Relaxed structures: Im-3m Na(110) on C2/m CoGe(001)

5 cells of Na(110) on 3 of CoGe(001), with [1-10] along [1-10]; the film is strained by +3.7% and +0.0% in the plane and −1.2% along its normal. The learned potential PET-MAD placed the film on the substrate, for up to three pairs of terminations. DFT then relaxed up to 6 Å on each side of the interface, with the rest of the substrate held and the rest of the film rigid, and the same atoms of each slab alone.

The interface (Co36Ge36Na20), relaxed in r2SCAN+rVV10:
92
Lattice="1.852 5.7774 0 -9.26 5.7774 0 0 0 38.4" pbc="T T F"
Ge -0.003 0.101 7.372
Ge -5.559 5.878 7.372
Ge -1.855 5.878 7.372
Ge -1.854 3.228 7.938
Ge -7.41 9.005 7.938
Ge -3.706 9.005 7.938
Co -3.706 4.593 8.122
Co -0.002 4.593 8.122
Co -5.558 10.37 8.122
Co -0.003 2.03 8.663
Co -5.559 7.808 8.663
Co -1.855 7.808 8.663
Co -5.558 5.393 9.729
Co -1.854 5.393 9.729
Co -7.41 11.17 9.729
Ge -7.41 6.825 9.775
Ge -3.706 6.825 9.775
Ge -0.002 6.825 9.775
Ge -3.708 3.908 10.376
Ge -0.004 3.908 10.376
Ge -5.56 9.686 10.376
Co -0.001 1.654 11.161
Co -5.557 7.431 11.161
Co -1.853 7.431 11.161
Ge -5.557 5.138 12.099
Ge -1.853 5.138 12.099
Ge -7.409 10.916 12.099
Ge -1.852 2.197 12.545
Ge -7.408 7.974 12.545
Ge -3.704 7.974 12.545
Co -3.704 3.623 12.758
Co 0 3.623 12.758
Co -5.556 9.4 12.758
Co 0 1.212 13.593
Co -5.556 6.99 13.593
Co -1.852 6.99 13.593
Co -5.556 4.579 14.428
Co -1.852 4.579 14.428
Co -7.408 10.357 14.428
Ge -7.408 6.005 14.641
Ge -3.704 6.005 14.641
Ge 0 6.005 14.641
Ge -3.704 3.079 15.121
Ge 0 3.079 15.121
Ge -5.556 8.856 15.121
Co 0.012 0.794 15.991
Co -5.563 6.58 16
Co -1.86 6.567 15.989
Ge -7.417 10.085 16.835
Ge -5.533 4.332 16.864
Ge -1.862 4.321 16.862
Ge -1.862 1.337 17.354
Ge -3.695 7.138 17.38
Ge -7.412 7.156 17.418
Co -3.699 2.808 17.503
Co -0.027 2.794 17.516
Co -5.538 8.604 17.521
Co -0.036 0.352 18.399
Co -5.536 6.192 18.422
Co -1.846 6.175 18.418
Co -7.422 9.516 19.112
Co -5.5 3.846 19.165
Co -1.897 3.864 19.167
Ge -7.407 5.151 19.636
Ge -0.184 2.334 19.841
Ge -3.696 2.374 19.839
Ge 0.041 5.096 19.83
Ge -3.708 5.244 19.901
Ge -5.47 8.19 19.878
Co 0.075 0.238 20.767
Co -5.635 6.093 20.788
Co -1.771 6.058 20.796
Na -2.172 3.391 22.101
Na -7.619 8.144 22.081
Na -3.626 7.542 22.242
Na -7.175 4.567 22.54
Na 0.215 5.899 22.895
Na -4.632 4.155 25.065
Na -5.848 7.511 25.149
Na -0.594 2.95 25.3
Na -1.935 6.454 25.27
Na -6.899 11.02 25.432
Na -2.686 3.546 28.224
Na -6.76 4.701 28.224
Na 0.277 5.857 28.224
Na -3.797 7.012 28.224
Na -7.871 8.168 28.224
Na -0.648 2.972 31.143
Na -4.723 4.128 31.143
Na -1.76 6.439 31.143
Na -5.834 7.594 31.143
Na -6.945 11.06 31.143

The strained slab of Im-3m Na(110) alone (Na20), relaxed in r2SCAN+rVV10:
20
Lattice="1.852 5.7774 0 -9.26 5.7774 0 0 0 22.4" pbc="T T F"
Na -2.697 3.557 6.85
Na -6.767 4.705 6.84
Na 0.262 5.865 6.837
Na -7.881 8.181 6.846
Na -3.808 7.021 6.854
Na -0.667 2.953 9.72
Na -4.748 4.109 9.718
Na -1.775 6.417 9.721
Na -5.846 7.584 9.723
Na -6.962 11.052 9.714
Na -2.691 3.551 12.644
Na -6.765 4.707 12.644
Na 0.273 5.863 12.644
Na -3.802 7.018 12.644
Na -7.876 8.173 12.644
Na -0.653 2.978 15.563
Na -4.728 4.133 15.563
Na -1.764 6.444 15.563
Na -5.839 7.6 15.563
Na -6.95 11.066 15.563

The interface (Co36Ge36Na20), relaxed in r2SCAN+rVV10:
92
Lattice="1.852 5.7774 0 -9.26 5.7774 0 0 0 38.4" pbc="T T F"
Co -0.002 2.193 7.085
Co -5.558 7.97 7.085
Co -1.854 7.97 7.085
Ge -0.001 0.071 7.926
Ge -5.557 5.848 7.926
Ge -1.853 5.848 7.926
Ge -1.854 3.096 8.092
Ge -7.41 8.873 8.092
Ge -3.706 8.873 8.092
Co -3.703 4.479 8.673
Co 0.001 4.479 8.673
Co -5.555 10.257 8.673
Co -0.004 2.07 9.382
Co -5.56 7.847 9.382
Co -1.856 7.847 9.382
Co -5.556 5.414 10.295
Co -1.852 5.414 10.295
Co -7.408 11.191 10.295
Ge -7.409 6.869 10.415
Ge -3.705 6.869 10.415
Ge -0.001 6.869 10.415
Ge -3.707 3.898 10.953
Ge -0.003 3.898 10.953
Ge -5.559 9.675 10.953
Co 0 1.634 11.808
Co -5.556 7.412 11.808
Co -1.852 7.412 11.808
Ge -5.556 5.124 12.684
Ge -1.852 5.124 12.684
Ge -7.408 10.901 12.684
Ge -1.852 2.197 13.164
Ge -7.408 7.974 13.164
Ge -3.704 7.974 13.164
Co -3.704 3.623 13.377
Co 0 3.623 13.377
Co -5.556 9.4 13.377
Co 0 1.212 14.212
Co -5.556 6.99 14.212
Co -1.852 6.99 14.212
Co -5.556 4.579 15.047
Co -1.852 4.579 15.047
Co -7.408 10.357 15.047
Ge -7.408 6.005 15.26
Ge -3.704 6.005 15.26
Ge 0 6.005 15.26
Ge -3.706 3.062 15.708
Ge -0.005 3.064 15.699
Ge -5.547 8.84 15.711
Co 0.005 0.78 16.649
Co -5.561 6.552 16.657
Co -1.855 6.55 16.655
Ge -5.539 4.301 17.43
Ge -1.863 4.301 17.408
Ge -7.417 10.081 17.391
Ge -1.859 1.385 18
Ge -3.7 7.145 18.018
Ge -7.405 7.194 18.023
Co -3.718 2.807 18.113
Co -0.016 2.813 18.087
Co -5.519 8.599 18.116
Co -0.021 0.428 19.139
Co -5.561 6.214 19.156
Co -1.833 6.195 19.165
Co -1.859 3.649 19.645
Co -7.409 9.394 19.616
Co -5.535 3.674 19.724
Ge -7.429 4.946 19.722
Ge 0.012 4.944 19.841
Ge -3.701 5.008 19.859
Ge -3.678 2.364 20.477
Ge 0.032 2.367 20.461
Ge -5.546 8.15 20.502
Na -6.018 5.624 22.23
Na -1.598 1.011 22.366
Na -2.134 4.357 22.446
Na -7.418 9.272 22.586
Na -3.572 7.99 22.759
Na -8.419 6.216 25.305
Na -0.277 3.904 25.527
Na -4.345 5.051 25.463
Na -1.375 7.327 25.534
Na -5.512 8.521 25.604
Na -1.207 1.01 28.526
Na -2.318 4.476 28.526
Na -6.393 5.632 28.526
Na -3.429 7.943 28.526
Na -7.504 9.098 28.526
Na -0.281 3.903 31.445
Na -4.355 5.058 31.445
Na -8.43 6.214 31.445
Na -1.392 7.369 31.445
Na -5.466 8.525 31.445

The interface (Co36Ge36Na20), relaxed in r2SCAN+rVV10:
92
Lattice="1.852 5.7774 0 -9.26 5.7774 0 0 0 38.4" pbc="T T F"
Co 0 2.256 6.998
Co -5.556 8.033 6.998
Co -1.853 8.033 6.998
Ge -7.408 6.905 7.708
Ge -3.704 6.905 7.708
Ge 0 6.906 7.708
Co -5.557 5.398 7.897
Co -1.853 5.398 7.897
Co -7.409 11.175 7.897
Ge -3.707 3.993 8.47
Ge -0.003 3.993 8.47
Ge -5.559 9.771 8.47
Co -0.001 1.645 9.268
Co -5.557 7.422 9.268
Co -1.853 7.422 9.268
Ge -5.556 5.129 10.203
Ge -1.852 5.129 10.203
Ge -7.408 10.907 10.203
Ge -1.853 2.174 10.61
Ge -7.409 7.951 10.61
Ge -3.705 7.951 10.61
Co -3.702 3.626 10.884
Co 0.002 3.626 10.884
Co -5.554 9.403 10.884
Co -0.002 1.212 11.695
Co -5.558 6.99 11.695
Co -1.854 6.99 11.695
Co -5.556 4.579 12.537
Co -1.852 4.579 12.537
Co -7.408 10.357 12.537
Ge -7.408 6.005 12.75
Ge -3.704 6.005 12.75
Ge 0 6.005 12.75
Ge -3.704 3.079 13.231
Ge 0 3.079 13.231
Ge -5.556 8.856 13.231
Co 0 0.808 14.099
Co -5.556 6.586 14.099
Co -1.852 6.586 14.099
Ge -5.556 4.315 14.968
Ge -1.852 4.315 14.968
Ge -7.408 10.093 14.968
Ge -1.848 1.37 15.447
Ge -7.411 7.144 15.447
Ge -3.704 7.152 15.456
Co -3.698 2.808 15.639
Co 0.002 2.809 15.649
Co -5.563 8.583 15.638
Co 0 0.422 16.531
Co -5.559 6.195 16.523
Co -1.845 6.195 16.52
Co -5.559 3.793 17.285
Co -1.845 3.798 17.318
Co -7.409 9.572 17.325
Ge -7.415 5.21 17.572
Ge -3.698 5.207 17.556
Ge 0.009 5.21 17.572
Ge 0.004 2.288 17.986
Ge -5.579 8.063 17.962
Ge -1.824 8.069 17.959
Co -5.552 5.708 18.981
Co -1.833 5.74 18.985
Co -7.417 11.501 19.019
Ge -5.565 3.478 19.654
Ge -1.838 3.537 19.752
Ge -7.382 9.288 19.777
Ge -7.386 6.406 20.187
Ge -3.697 6.41 20.152
Ge -0.018 6.504 20.199
Co 0.046 2.069 20.321
Co -5.52 7.826 20.283
Co -1.875 7.876 20.288
Na -5.457 4.48 22.3
Na 1.681 5.287 22.301
Na -1.504 2.989 22.643
Na -2.372 6.575 22.825
Na -6.868 7.87 22.804
Na -7.539 4.803 25.515
Na -3.506 3.666 25.563
Na -0.401 5.897 25.605
Na -4.606 7.111 25.6
Na 0.548 2.483 25.694
Na -1.44 3.027 28.624
Na -5.514 4.183 28.624
Na 1.523 5.338 28.624
Na -2.551 6.494 28.624
Na -6.625 7.649 28.624
Na 0.598 2.454 31.544
Na -3.477 3.609 31.544
Na -7.551 4.764 31.544
Na -0.514 5.92 31.544
Na -4.588 7.075 31.544
